Relaxed point defects in La3ScO6 (R-3)

Each is one defect in a periodic cell, named by the atoms that it adds and removes. Nearby atoms may have rearranged, and its site needn't be the most stable one. Unless it was free, the lattice is the bulk crystal's, which may come from another functional.

La in place of one O atom (La19O35Sc6, charge +3), loosely relaxed in r2SCAN:
60
Lattice="5.0038 -8.6668 0 -5.0038 -8.6668 0 0 0 -11.4247" pbc="T T T"
Sc 0.018 -0.032 -11.416
O -1.072 -12.865 -10.643
O 1.927 -11.754 -10.581
O -0.669 -9.742 -10.617
La 0.846 -8.047 -10.187
O -3.871 -7.285 -10.204
O 0.661 -1.562 -10.081
La -2.356 -5.405 -10.001
O 3.345 -8.396 -9.93
La 1.589 -3.747 -9.918
La -0.699 -14.749 -9.455
Sc 0.071 -11.416 -9.485
La 3.494 -10.735 -9.094
La -2.53 -8.968 -9.039
O -0.972 -7.092 -8.985
O -0.548 -4.218 -8.919
O 1.818 -6.007 -8.823
O 0.795 -13.228 -8.457
O -1.804 -11.217 -8.434
O 1.278 -9.921 -8.301
La 2.701 -7.854 -7.689
Sc 0.003 -5.769 -7.618
O 3.816 -10.06 -6.771
O -3.095 -8.979 -6.72
O 0.739 -7.384 -6.396
O -1.661 -5.585 -6.341
O 1.026 -4.452 -6.274
La 0.955 -13.892 -6.187
La -2.44 -11.237 -6.171
La 1.446 -9.826 -5.805
Sc -4.878 -8.808 -5.565
La -1.538 -7.74 -5.278
La -0.915 -3.531 -5.246
O -1.038 -12.952 -5.108
O 1.674 -11.952 -5.014
O -0.705 -10.043 -5.024
La 2.368 -5.984 -5.04
O 3.096 -8.299 -4.75
O -3.862 -7.177 -4.665
O 0.696 -1.823 -4.58
Sc -0.077 -11.696 -3.729
O -1.223 -7.273 -3.005
O -0.712 -4.041 -2.974
O 1.841 -6.025 -2.891
O 1.059 -10.222 -2.633
O -1.726 -11.384 -2.487
O 0.58 -13.163 -2.421
La 2.555 -8.342 -2.355
La -3.502 -6.718 -2.325
La 0.898 -2.363 -2.265
Sc -0.065 -5.774 -1.897
La -0.976 -9.28 -1.568
La 2.429 -11.904 -1.476
La -1.585 -13.531 -1.426
O 3.918 -9.995 -1.253
O -3.363 -8.922 -1.312
O -0.699 -15.763 -1.185
O 0.688 -7.595 -0.948
O -1.896 -5.513 -0.848
O 1.125 -4.324 -0.733

La in place of one O atom (La19O35Sc6, charge +5), relaxed in r2SCAN:
60
Lattice="5.0038 -8.6668 0 -5.0038 -8.6668 0 0 0 -11.4247" pbc="T T T"
Sc -4.927 -8.781 -11.385
O -1.112 -12.738 -10.793
O -0.61 -9.743 -10.62
O 1.927 -11.754 -10.497
La 0.903 -8.056 -10.184
O -3.806 -7.37 -10.182
O 0.678 -1.614 -10.074
La -2.348 -5.436 -9.963
La -0.731 -14.809 -9.89
La 1.577 -3.778 -9.91
O 3.432 -8.41 -9.818
Sc -0.007 -11.497 -9.593
La -2.459 -8.99 -9.052
La 3.519 -10.742 -9.032
O -0.906 -7.109 -8.981
O -0.536 -4.246 -8.905
O 1.944 -6.074 -8.762
O 0.613 -13.42 -8.556
O -1.782 -11.24 -8.467
O 1.417 -9.664 -8.17
La 2.738 -7.909 -7.56
Sc 0.024 -5.786 -7.611
O 3.873 -10.028 -6.685
O -3.176 -8.954 -6.737
O -1.682 -5.581 -6.382
O 0.766 -7.348 -6.312
O 0.994 -4.419 -6.285
La 0.959 -13.867 -6.248
La -2.436 -11.238 -6.219
La 1.455 -9.761 -5.615
Sc -4.827 -8.899 -5.44
La -1.564 -7.733 -5.285
O -1.04 -13.009 -5.184
La -0.935 -3.549 -5.229
O 1.641 -11.989 -5.144
O -0.728 -10.047 -5.073
La 2.245 -5.907 -4.961
O 3.208 -8.132 -4.787
O -3.887 -7.141 -4.71
O 0.728 -1.87 -4.525
Sc -0.088 -11.717 -3.784
O -1.272 -7.268 -2.999
O -0.755 -4.039 -2.946
O 1.125 -10.188 -2.817
O 1.769 -6.025 -2.85
O -1.729 -11.36 -2.57
O 0.577 -13.134 -2.45
La 2.572 -8.309 -2.304
La -3.515 -6.701 -2.32
La 0.87 -2.384 -2.226
Sc -0.118 -5.772 -1.859
La -0.979 -9.277 -1.598
La -1.634 -13.467 -1.527
La 2.398 -11.894 -1.436
O -3.375 -8.925 -1.338
O 3.894 -9.967 -1.232
O 0.688 -7.635 -0.962
O -0.732 -15.673 -0.943
O -1.954 -5.502 -0.828
O 1.096 -4.349 -0.723

La in place of one O atom (La19O35Sc6, charge -1), loosely relaxed in r2SCAN:
60
Lattice="5.0038 -8.6668 0 -5.0038 -8.6668 0 0 0 -11.4247" pbc="T T T"
O -1.081 -12.809 -10.745
O 1.946 -11.719 -10.596
O -0.745 -9.701 -10.582
O -3.772 -7.281 -10.399
O 3.315 -8.389 -10.109
O 0.667 -1.526 -10.116
La 0.863 -8.038 -10.033
La -2.355 -5.363 -9.935
La 1.586 -3.748 -9.944
La -0.713 -14.755 -9.484
Sc 0.047 -11.4 -9.517
La 3.494 -10.591 -9.068
La -2.635 -8.905 -8.959
O 1.667 -5.93 -9.033
O -1.034 -7.09 -8.898
O -0.585 -4.144 -8.859
O 0.818 -13.174 -8.491
O -1.853 -11.218 -8.443
O 1.183 -10.017 -8.403
La 2.955 -7.557 -7.627
Sc 0.069 -5.773 -7.59
O 3.811 -10.112 -6.729
O -3.009 -9.077 -6.615
O 0.666 -7.504 -6.351
O -1.685 -5.615 -6.341
O 1.009 -4.491 -6.251
La 0.852 -13.935 -6.237
La -2.413 -11.344 -6.14
La 1.494 -9.766 -5.972
Sc -4.876 -8.814 -5.581
La -1.508 -7.763 -5.263
La -0.947 -3.549 -5.276
La 2.536 -6.222 -5.193
O 1.652 -11.933 -5.044
O -0.658 -10.065 -5.025
O -1.033 -12.981 -4.941
O -3.864 -7.197 -4.624
O 0.732 -1.924 -4.616
O 3.1 -8.582 -4.449
Sc -0.016 -11.634 -3.744
O -1.211 -7.275 -2.966
O 1.81 -6.034 -2.952
O -0.753 -4.046 -2.983
O -1.72 -11.338 -2.477
O 1.005 -10.236 -2.457
O 0.617 -13.147 -2.406
La 2.503 -8.334 -2.27
La -3.482 -6.698 -2.297
La 0.888 -2.354 -2.333
Sc -0.038 -5.78 -1.902
La -1.598 -13.518 -1.522
La -0.99 -9.268 -1.465
La 2.449 -11.901 -1.448
O -3.377 -8.937 -1.404
O -0.67 -15.738 -1.265
O 3.95 -10.019 -1.272
O 0.635 -7.533 -0.85
O -1.869 -5.479 -0.812
O 1.127 -4.285 -0.794
Sc -4.98 -8.674 -0.015

La in place of one O atom (La19O35Sc6, charge -3), loosely relaxed in r2SCAN:
60
Lattice="5.0038 -8.6668 0 -5.0038 -8.6668 0 0 0 -11.4247" pbc="T T T"
O -1.196 -12.582 -10.779
O 1.945 -11.691 -10.626
O -0.767 -9.619 -10.551
O -3.696 -7.359 -10.559
O 3.363 -8.414 -10.115
O 0.659 -1.543 -10.072
La 0.891 -8.031 -9.976
La -2.39 -5.371 -9.901
La 1.58 -3.745 -9.901
La -0.663 -14.766 -9.8
Sc -0.018 -11.385 -9.51
La 3.458 -10.597 -9.065
O 1.671 -5.925 -9.036
La -2.665 -8.857 -8.921
O -1.032 -7.081 -8.896
O -0.633 -4.136 -8.856
O 0.756 -13.103 -8.567
O -1.871 -11.161 -8.403
O 1.153 -10.019 -8.412
La 3.121 -7.491 -7.618
Sc 0.05 -5.778 -7.575
O 3.845 -10.058 -6.751
O -2.994 -9.079 -6.561
O -1.724 -5.591 -6.365
La 0.759 -13.967 -6.348
O 0.592 -7.412 -6.347
O 0.993 -4.455 -6.288
La -2.414 -11.344 -6.108
La 1.486 -9.675 -6.044
Sc -4.865 -8.784 -5.501
La -0.992 -3.535 -5.313
La -1.528 -7.729 -5.228
La 2.512 -6.266 -5.177
O 1.653 -11.871 -5.07
O -1.021 -12.982 -4.959
O -0.656 -10.029 -4.993
O 0.719 -1.96 -4.611
O -3.826 -7.229 -4.527
O 3.168 -8.603 -4.398
Sc 0.017 -11.635 -3.784
O -0.754 -4.103 -3.011
O -1.204 -7.305 -2.901
O 1.825 -6.046 -2.903
O -1.71 -11.364 -2.497
O 0.629 -13.173 -2.431
O 1.01 -10.258 -2.417
La 0.904 -2.426 -2.361
La 2.513 -8.35 -2.248
La -3.472 -6.727 -2.212
Sc -0.024 -5.806 -1.87
La -1.566 -13.517 -1.502
La 2.449 -11.935 -1.45
La -0.978 -9.311 -1.429
O -3.369 -9.028 -1.441
O 3.966 -10.088 -1.289
O -0.675 -15.817 -1.237
O 0.654 -7.559 -0.816
O -1.834 -5.48 -0.771
O 1.121 -4.303 -0.778
Sc 0.057 -0.108 -0.04

La in place of one O atom (La19O35Sc6, charge +2, atomic moments summing to 0.7 μB), loosely relaxed in r2SCAN:
60
Lattice="5.0038 -8.6668 0 -5.0038 -8.6668 0 0 0 -11.4247" pbc="T T T"
Sc 0.028 -0.051 -11.415
O -1.119 -12.802 -10.679
O 1.923 -11.76 -10.604
O -0.685 -9.724 -10.609
O -3.817 -7.314 -10.26
La 0.886 -8.058 -10.123
O 0.663 -1.572 -10.09
La -2.355 -5.405 -9.991
O 3.381 -8.4 -9.927
La 1.584 -3.764 -9.904
La -0.699 -14.766 -9.532
Sc 0.052 -11.419 -9.506
La 3.476 -10.716 -9.088
La -2.534 -8.964 -9.031
O -0.98 -7.102 -8.97
O 1.784 -6.025 -8.882
O -0.569 -4.213 -8.906
O 0.783 -13.238 -8.488
O -1.812 -11.216 -8.424
O 1.249 -9.96 -8.355
La 2.804 -7.825 -7.571
Sc 0.013 -5.789 -7.626
O 3.828 -10.092 -6.765
O -3.075 -8.986 -6.698
O 0.711 -7.37 -6.351
O -1.682 -5.584 -6.36
O 1.019 -4.449 -6.291
La 0.927 -13.894 -6.213
La -2.444 -11.238 -6.16
La 1.419 -9.809 -5.872
Sc -4.856 -8.812 -5.552
La -1.528 -7.731 -5.264
La -0.94 -3.531 -5.268
O -1.043 -12.936 -5.077
O 1.667 -11.964 -5.021
O -0.736 -10.032 -5.003
La 2.358 -5.97 -5.046
O 3.114 -8.281 -4.758
O -3.863 -7.178 -4.643
O 0.699 -1.848 -4.573
Sc -0.061 -11.676 -3.739
O -1.216 -7.273 -2.98
O -0.713 -4.052 -2.982
O 1.84 -6.023 -2.888
O 1.064 -10.212 -2.612
O -1.72 -11.373 -2.479
O 0.585 -13.156 -2.415
La 2.553 -8.333 -2.357
La -3.499 -6.717 -2.309
La 0.901 -2.371 -2.274
Sc -0.06 -5.78 -1.881
La 2.438 -11.906 -1.48
La -0.967 -9.278 -1.536
La -1.587 -13.514 -1.437
O 3.921 -9.994 -1.269
O -3.365 -8.933 -1.339
O -0.701 -15.754 -1.165
O 0.709 -7.595 -0.919
O -1.892 -5.508 -0.843
O 1.117 -4.324 -0.738

La in place of one O atom (La19O35Sc6, charge +4, atomic moments summing to 0.4 μB), loosely relaxed in r2SCAN:
60
Lattice="5.0038 -8.6668 0 -5.0038 -8.6668 0 0 0 -11.4247" pbc="T T T"
Sc -4.942 -8.749 -11.395
O -1.092 -12.77 -10.724
O 1.947 -11.755 -10.554
O -0.632 -9.728 -10.629
La 0.883 -8.046 -10.207
O -3.802 -7.336 -10.196
O 0.684 -1.584 -10.069
La -2.326 -5.418 -9.99
La 1.599 -3.748 -9.909
O 3.391 -8.404 -9.844
La -0.691 -14.774 -9.725
Sc 0.056 -11.439 -9.52
La 3.511 -10.745 -9.063
La -2.475 -8.975 -9.037
O -0.912 -7.097 -8.992
O -0.521 -4.233 -8.907
O 1.911 -6.051 -8.773
O 0.721 -13.313 -8.535
O -1.784 -11.222 -8.441
O 1.315 -9.863 -8.268
La 2.649 -7.929 -7.621
Sc 0.014 -5.773 -7.606
O 3.832 -10.037 -6.734
O -3.126 -8.968 -6.72
O -1.681 -5.586 -6.376
O 0.726 -7.374 -6.341
O 1.01 -4.447 -6.258
La 0.94 -13.897 -6.245
La -2.443 -11.237 -6.186
La 1.443 -9.816 -5.687
Sc -4.861 -8.846 -5.516
La -1.56 -7.734 -5.274
La -0.93 -3.549 -5.24
O -1.038 -12.974 -5.145
O 1.647 -11.988 -5.077
O -0.723 -10.044 -5.038
La 2.338 -5.967 -5.021
O 3.122 -8.256 -4.725
O -3.891 -7.16 -4.674
O 0.698 -1.84 -4.566
Sc -0.089 -11.718 -3.754
O -1.259 -7.263 -2.997
O -0.739 -4.033 -2.967
O 1.81 -6.017 -2.896
O 1.091 -10.198 -2.732
O -1.735 -11.362 -2.533
O 0.57 -13.145 -2.427
La 2.565 -8.321 -2.32
La -3.515 -6.701 -2.314
La 0.88 -2.366 -2.261
Sc -0.094 -5.765 -1.891
La -0.98 -9.276 -1.59
La -1.622 -13.487 -1.476
La 2.411 -11.892 -1.458
O -3.377 -8.918 -1.338
O 3.912 -9.973 -1.239
O -0.727 -15.692 -0.979
O 0.683 -7.6 -0.964
O -1.923 -5.501 -0.848
O 1.105 -4.328 -0.732

La in place of one O atom (La19O35Sc6, charge -2, atomic moments summing to 0.6 μB), loosely relaxed in r2SCAN:
60
Lattice="5.0038 -8.6668 0 -5.0038 -8.6668 0 0 0 -11.4247" pbc="T T T"
O -1.134 -12.7 -10.789
O 1.949 -11.709 -10.613
O -0.752 -9.66 -10.56
O -3.714 -7.327 -10.52
O 3.35 -8.422 -10.126
O 0.673 -1.539 -10.099
La 0.88 -8.043 -9.973
La -2.371 -5.363 -9.906
La 1.589 -3.75 -9.921
La -0.696 -14.808 -9.729
Sc 0.009 -11.409 -9.514
La 3.481 -10.596 -9.065
O 1.67 -5.928 -9.026
La -2.655 -8.876 -8.924
O -1.038 -7.082 -8.894
O -0.606 -4.14 -8.858
O 0.772 -13.147 -8.554
O -1.864 -11.196 -8.426
O 1.17 -10.033 -8.406
La 3.101 -7.5 -7.598
Sc 0.054 -5.777 -7.576
O 3.831 -10.07 -6.741
O -2.988 -9.092 -6.574
O 0.595 -7.433 -6.352
O -1.717 -5.597 -6.356
La 0.773 -13.972 -6.324
O 0.997 -4.474 -6.271
La -2.417 -11.349 -6.117
La 1.493 -9.697 -6.017
Sc -4.866 -8.789 -5.515
La -0.983 -3.538 -5.303
La -1.528 -7.743 -5.245
La 2.524 -6.273 -5.187
O 1.646 -11.895 -5.073
O -0.647 -10.042 -5.007
O -1.034 -12.984 -4.943
O 0.725 -1.955 -4.617
O -3.83 -7.214 -4.549
O 3.162 -8.595 -4.387
Sc 0.011 -11.63 -3.774
O -0.76 -4.083 -3.003
O -1.208 -7.284 -2.921
O 1.811 -6.047 -2.921
O -1.718 -11.341 -2.5
O 0.624 -13.152 -2.406
O 1.005 -10.239 -2.428
La 0.887 -2.389 -2.364
La 2.503 -8.339 -2.229
La -3.475 -6.707 -2.243
Sc -0.037 -5.795 -1.872
La -1.603 -13.5 -1.548
La 2.453 -11.912 -1.448
La -0.986 -9.284 -1.436
O -3.382 -8.986 -1.45
O 3.962 -10.045 -1.289
O -0.682 -15.736 -1.199
O 0.639 -7.541 -0.809
O -1.859 -5.468 -0.789
O 1.123 -4.287 -0.789
Sc -4.941 -8.747 -0.039

Sc in place of one O atom (La18O35Sc7, charge +1, atomic moments summing to 1.6 μB), loosely relaxed in r2SCAN:
60
Lattice="5.0038 -8.6668 0 -5.0038 -8.6668 0 0 0 -11.4247" pbc="T T T"
Sc -0.009 -17.28 -11.413
O -1.125 -13.073 -10.719
O 1.759 -12.031 -10.647
O -0.719 -9.806 -10.586
O -4.003 -7.13 -10.215
O 0.676 -1.528 -10.165
O 3.36 -8.476 -10.032
La 0.956 -8.121 -9.981
La 1.583 -3.805 -10.014
La -2.292 -5.428 -9.62
Sc 0.018 -11.564 -9.498
La 3.508 -10.639 -9.097
La -2.516 -9.052 -9.103
La -0.99 -15.072 -8.986
O 1.703 -6.007 -8.957
O -0.939 -7.228 -8.83
O -0.465 -4.142 -8.839
O -1.881 -11.319 -8.451
O 1.221 -10.122 -8.478
O 0.668 -13.31 -8.359
Sc 0.136 -5.812 -7.583
O -0.726 -15.633 -6.763
O 3.833 -10.211 -6.823
O -3.116 -9.017 -6.831
O -1.69 -5.567 -6.449
O 0.699 -7.404 -6.312
La 1.561 -9.656 -6.154
O 1.1 -4.512 -6.247
La 0.911 -13.872 -6.12
La -2.454 -11.26 -6.134
Sc 0.004 -0.064 -5.75
La -1.502 -7.789 -5.375
La -0.922 -3.533 -5.304
La 2.491 -6.205 -5.237
O -0.606 -10.043 -5.146
O -1.039 -12.964 -4.957
O 1.693 -11.842 -5.018
O -3.81 -7.227 -4.782
O 0.693 -1.805 -4.673
O 3.128 -8.482 -4.611
Sc -0.002 -11.54 -3.763
O -1.15 -7.31 -3.057
O 1.731 -6.088 -3.004
O -0.781 -4.035 -3.001
O -1.767 -11.233 -2.581
La -3.418 -6.732 -2.562
O 0.997 -10.218 -2.45
La 2.404 -8.343 -2.36
La 0.842 -2.221 -2.375
O 0.585 -13.116 -2.243
Sc -0.122 -5.799 -1.892
La -1.8 -13.434 -1.675
La 2.513 -11.885 -1.478
La -1 -9.233 -1.448
O -3.388 -8.84 -1.365
O 3.905 -9.887 -1.287
O 1.012 -4.243 -0.854
O 0.619 -7.518 -0.811
O -2.069 -5.558 -0.78
Sc 0.651 -14.026 -0.104

Sc in place of one O atom (La18O35Sc7, charge +3), loosely relaxed in r2SCAN:
60
Lattice="5.0038 -8.6668 0 -5.0038 -8.6668 0 0 0 -11.4247" pbc="T T T"
Sc -0.007 -17.277 -11.399
O -1.095 -13.133 -10.776
O 1.662 -12.114 -10.699
O -0.704 -9.819 -10.545
O 0.913 -15.648 -10.356
O 0.702 -1.498 -10.152
O 3.377 -8.445 -10.043
La 0.967 -8.109 -9.983
La 1.597 -3.826 -10.047
La -2.248 -5.445 -9.638
Sc 0.033 -11.536 -9.455
La 3.557 -10.613 -9.064
La -2.486 -9.093 -9.063
O 1.706 -5.998 -8.966
La -0.994 -15.074 -8.937
O -0.964 -7.204 -8.865
O -0.482 -4.159 -8.897
O -1.861 -11.349 -8.451
O 1.257 -10.148 -8.492
O 0.704 -13.36 -8.404
Sc 0.148 -5.813 -7.574
O 3.863 -10.211 -6.817
O -3.086 -9.031 -6.804
O -0.682 -15.636 -6.735
O 0.704 -7.424 -6.355
O -1.676 -5.576 -6.445
O 1.105 -4.521 -6.262
La 1.586 -9.665 -6.159
La 0.939 -13.874 -6.116
La -2.457 -11.276 -6.11
Sc 0.025 -0.074 -5.729
La -1.486 -7.791 -5.358
La 2.498 -6.235 -5.28
La -0.915 -3.551 -5.285
O -0.583 -10.058 -5.155
O 1.692 -11.858 -4.991
O -1.041 -13.012 -4.823
O -3.779 -7.222 -4.732
O 0.702 -1.818 -4.669
O 3.145 -8.488 -4.602
Sc 0.003 -11.488 -3.786
O 1.645 -6.119 -3.065
O -1.21 -7.301 -3.007
O -0.791 -4.032 -2.977
O -1.781 -11.187 -2.596
La -3.441 -6.744 -2.542
O 1.004 -10.222 -2.441
La 2.398 -8.351 -2.362
La 0.828 -2.174 -2.385
O 0.536 -13.146 -2.08
La -1.897 -13.403 -1.893
Sc -0.125 -5.818 -1.912
La 2.543 -11.863 -1.487
La -1.004 -9.242 -1.409
O -3.398 -8.809 -1.356
O 3.899 -9.869 -1.267
O 1.052 -4.254 -0.886
O 0.621 -7.518 -0.815
O -2.126 -5.533 -0.727
Sc 0.567 -13.903 -0.126

Sc in place of one O atom (La18O35Sc7, charge +5), loosely relaxed in r2SCAN:
60
Lattice="5.0038 -8.6668 0 -5.0038 -8.6668 0 0 0 -11.4247" pbc="T T T"
Sc 0.57 -13.585 -11.37
Sc 0.029 -0.13 -11.325
O -1.238 -13.157 -10.87
O 0.682 -15.545 -10.828
O 1.668 -11.993 -10.72
O -0.696 -9.841 -10.494
O 3.386 -8.488 -10.08
O 0.707 -1.519 -10.066
La 0.974 -8.124 -9.979
La 1.567 -3.861 -10.049
La -2.168 -5.535 -9.744
Sc 0.04 -11.468 -9.349
La -1.011 -15.12 -8.977
La 3.533 -10.655 -8.998
La -2.442 -9.142 -8.972
O 1.71 -6.021 -8.96
O -0.971 -7.238 -8.865
O -0.535 -4.206 -8.932
O 0.729 -13.457 -8.605
O -1.834 -11.359 -8.415
O 1.246 -10.138 -8.439
Sc 0.127 -5.829 -7.555
O -0.666 -15.626 -6.76
O 3.86 -10.189 -6.799
O -3.082 -9.003 -6.759
O -1.693 -5.589 -6.439
O 0.69 -7.408 -6.328
O 1.085 -4.516 -6.282
La 0.939 -13.895 -6.161
La -2.482 -11.285 -6.081
La 1.593 -9.626 -6.135
Sc -4.975 -8.711 -5.707
La -1.503 -7.767 -5.312
La 2.512 -6.212 -5.292
La -0.935 -3.551 -5.309
O -0.587 -10.033 -5.161
O 1.675 -11.865 -5.004
O -1.04 -12.993 -4.821
O 0.693 -1.809 -4.694
O 3.147 -8.463 -4.589
O -3.796 -7.17 -4.641
Sc -0.009 -11.453 -3.873
O 1.729 -6.148 -3.038
O -0.772 -4.023 -3.001
O -1.217 -7.294 -2.94
O -1.796 -11.19 -2.612
O 0.993 -10.249 -2.46
La 0.817 -2.165 -2.455
La 2.318 -8.383 -2.404
La -3.364 -6.785 -2.395
La -1.891 -13.344 -1.937
O 0.522 -13.295 -1.924
Sc -0.099 -5.801 -1.878
La 2.597 -11.853 -1.542
O 3.909 -9.789 -1.322
La -0.988 -9.305 -1.346
O -3.392 -8.859 -1.312
O 1.08 -4.21 -0.92
O 0.642 -7.551 -0.804
O -1.934 -5.473 -0.744

Sc in place of one O atom (La18O35Sc7, charge -1), loosely relaxed in r2SCAN:
60
Lattice="5.0038 -8.6668 0 -5.0038 -8.6668 0 0 0 -11.4247" pbc="T T T"
O 3.285 -8.531 -10.673
O -1.151 -13.012 -10.578
O 1.91 -11.743 -10.593
O -0.708 -9.769 -10.562
O -3.839 -7.322 -10.365
O 0.675 -1.562 -10.189
La 0.982 -8.153 -9.875
La -2.431 -5.345 -9.915
La 1.546 -3.81 -9.876
Sc 0.014 -11.548 -9.505
La -0.802 -15.13 -9.359
La 3.505 -10.388 -9.031
La -2.58 -8.948 -9.046
O -1.039 -7.087 -8.914
O -0.609 -4.145 -8.878
O 1.728 -6.075 -8.724
O 0.74 -13.329 -8.49
O -1.907 -11.246 -8.458
O 1.073 -10.213 -8.331
Sc -0.058 -5.754 -7.605
Sc 2.753 -7.225 -7.191
O 3.798 -10.282 -6.659
O -2.964 -9.042 -6.703
O 0.689 -7.34 -6.331
O -1.743 -5.584 -6.339
O 0.985 -4.415 -6.297
La 0.788 -13.91 -6.217
La -2.392 -11.253 -6.172
La 1.484 -9.702 -6.109
Sc -4.895 -8.791 -5.728
La -1.515 -7.738 -5.27
La -0.975 -3.525 -5.253
O 1.643 -11.868 -5.084
O -0.641 -10 -5.021
O 3.148 -8.094 -4.994
O -1.058 -12.88 -4.874
La 2.236 -5.845 -4.918
O -3.836 -7.182 -4.696
O 0.763 -1.853 -4.662
Sc 0.049 -11.555 -3.726
O -1.091 -7.224 -2.974
O -0.625 -4.082 -2.969
O 1.931 -6.007 -2.711
O 1.135 -10.158 -2.481
O 0.741 -13.078 -2.404
O -1.582 -11.318 -2.385
La -3.393 -6.654 -2.365
La 1.034 -2.372 -2.394
La 2.572 -8.275 -2.183
Sc 0.018 -5.755 -1.762
O 4.092 -10.01 -1.559
O -3.244 -8.911 -1.476
O -0.527 -15.718 -1.421
La -1.437 -13.467 -1.374
La 2.559 -11.855 -1.42
La -0.886 -9.215 -1.421
O 0.713 -7.532 -0.752
O -1.831 -5.461 -0.782
O 1.189 -4.252 -0.727
Sc -4.89 -8.723 -0.149

Sc in place of one O atom (La18O35Sc7, charge -3, atomic moments summing to 0.8 μB), loosely relaxed in r2SCAN:
60
Lattice="5.0038 -8.6668 0 -5.0038 -8.6668 0 0 0 -11.4247" pbc="T T T"
Sc 0.02 -0.038 -11.416
O -1.169 -13.012 -10.698
O -0.697 -9.818 -10.663
O 1.896 -11.789 -10.598
O 0.635 -1.606 -10.207
O 3.294 -8.501 -10.129
O -3.949 -7.342 -10.091
La 0.926 -8.158 -9.96
La -2.496 -5.425 -9.967
La 1.526 -3.8 -10.023
Sc 0.001 -11.55 -9.624
La -0.975 -15.023 -9.329
La 3.497 -10.653 -9.073
La -2.546 -9.036 -9.13
O -1.054 -7.146 -9.095
O 1.678 -6.056 -9.134
O -0.65 -4.234 -9.112
O 0.61 -13.321 -8.556
O -1.805 -11.314 -8.575
O 1.14 -10.12 -8.433
Sc 0.001 -5.811 -7.785
O -2.709 -9.001 -6.763
O 3.661 -10.545 -6.711
O 1.095 -4.456 -6.699
O -1.751 -5.546 -6.632
O 0.564 -7.35 -6.481
La 0.923 -13.64 -6.272
La -2.188 -11.358 -6.297
Sc 0.37 -0.836 -6.338
La 1.553 -9.548 -6.129
La -0.932 -3.738 -5.258
La -1.508 -7.629 -5.249
O -0.547 -9.942 -5.057
La 2.055 -5.923 -5.12
O -1.04 -12.871 -4.951
O 1.68 -11.787 -5.029
O 0.939 -2.321 -4.902
Sc -0.425 -16.188 -4.74
O -3.629 -6.563 -4.651
O 2.669 -8.217 -4.552
Sc 0.035 -11.485 -3.751
O -1.234 -7.212 -2.914
O -0.751 -3.898 -2.924
O 1.756 -5.96 -2.822
La 0.913 -2.106 -2.552
O -1.712 -11.197 -2.518
O 0.632 -12.993 -2.358
O 1.059 -10.126 -2.423
La 2.547 -8.19 -2.192
La -3.535 -6.634 -2.244
Sc -0.049 -5.669 -1.868
La -1.585 -13.425 -1.558
La -0.95 -9.156 -1.491
La 2.49 -11.822 -1.447
O 3.967 -9.943 -1.292
O -3.297 -8.845 -1.201
O -0.676 -15.631 -0.965
O 0.658 -7.472 -0.762
O -1.924 -5.444 -0.795
O 1.125 -4.169 -0.845

Sc in place of one O atom (La18O35Sc7, charge +2, atomic moments summing to 0.8 μB), relaxed in r2SCAN:
60
Lattice="5.0038 -8.6668 0 -5.0038 -8.6668 0 0 0 -11.4247" pbc="T T T"
Sc -0.007 -17.301 -11.403
O -1.113 -13.115 -10.712
O 1.677 -12.059 -10.707
O -0.722 -9.811 -10.563
O -4.05 -7.081 -10.288
O 3.36 -8.467 -10.056
O 0.683 -1.523 -10.15
La 0.951 -8.118 -9.978
La 1.582 -3.818 -10.006
La -2.277 -5.446 -9.682
Sc 0.01 -11.532 -9.464
La 3.52 -10.637 -9.081
La -2.516 -9.054 -9.082
La -0.99 -15.091 -8.953
O 1.702 -6.013 -8.955
O -0.484 -4.151 -8.864
O -0.953 -7.22 -8.845
O 1.232 -10.143 -8.477
O 0.697 -13.356 -8.413
O -1.865 -11.323 -8.445
Sc 0.13 -5.814 -7.579
O 3.848 -10.199 -6.825
O -3.102 -9.009 -6.813
O -0.698 -15.631 -6.738
O -1.678 -5.573 -6.428
O 0.701 -7.408 -6.323
O 1.104 -4.511 -6.261
La 0.935 -13.87 -6.135
La -2.451 -11.261 -6.121
La 1.573 -9.653 -6.146
Sc 0.015 -0.064 -5.733
La -1.492 -7.787 -5.362
La 2.495 -6.205 -5.25
La -0.913 -3.536 -5.303
O -0.593 -10.045 -5.145
O 1.699 -11.849 -5.014
O -1.027 -12.976 -4.938
O -3.79 -7.215 -4.732
O 0.7 -1.806 -4.67
O 3.138 -8.479 -4.602
Sc 0.002 -11.532 -3.778
O -1.195 -7.303 -3.024
O 1.717 -6.099 -3.018
O -0.768 -4.034 -3.001
O -1.77 -11.223 -2.592
O 1.002 -10.219 -2.46
La -3.435 -6.741 -2.539
La 2.405 -8.347 -2.358
La 0.843 -2.214 -2.384
O 0.574 -13.132 -2.186
Sc -0.118 -5.803 -1.9
La -1.834 -13.421 -1.733
La 2.531 -11.874 -1.505
La -0.997 -9.245 -1.434
O -3.39 -8.83 -1.363
O 3.908 -9.886 -1.29
O 0.618 -7.527 -0.813
O -2.077 -5.542 -0.785
O 1.02 -4.254 -0.848
Sc 0.585 -13.913 -0.097
